Relaxed point defects in HoAl3 (Pm-3m)

Each is one defect in a periodic cell, named by the atoms that it adds and removes. Nearby atoms may have rearranged, and its site needn't be the most stable one. Unless it was free, the lattice is the bulk crystal's, which may come from another functional.

One interstitial H atom (Al6HHo2), relaxed in r2SCAN with the lattice free:
9
Lattice="-4.2895 0.0166 -4.2058 -0.0166 4.2895 -4.2058 0.0167 -4.2896 -4.2057" pbc="T T T"
H -3.596 0.712 -10.515
Ho -4.215 0.093 -8.489
Ho -4.199 -4.197 -8.334
Al -2.149 0.012 -6.309
Al -4.297 2.159 -6.309
Al -2.076 2.233 -4.256
Al -2.059 -2.057 -4.156
Al -0.013 -1.937 -2.103
Al -1.939 -0.011 -2.103
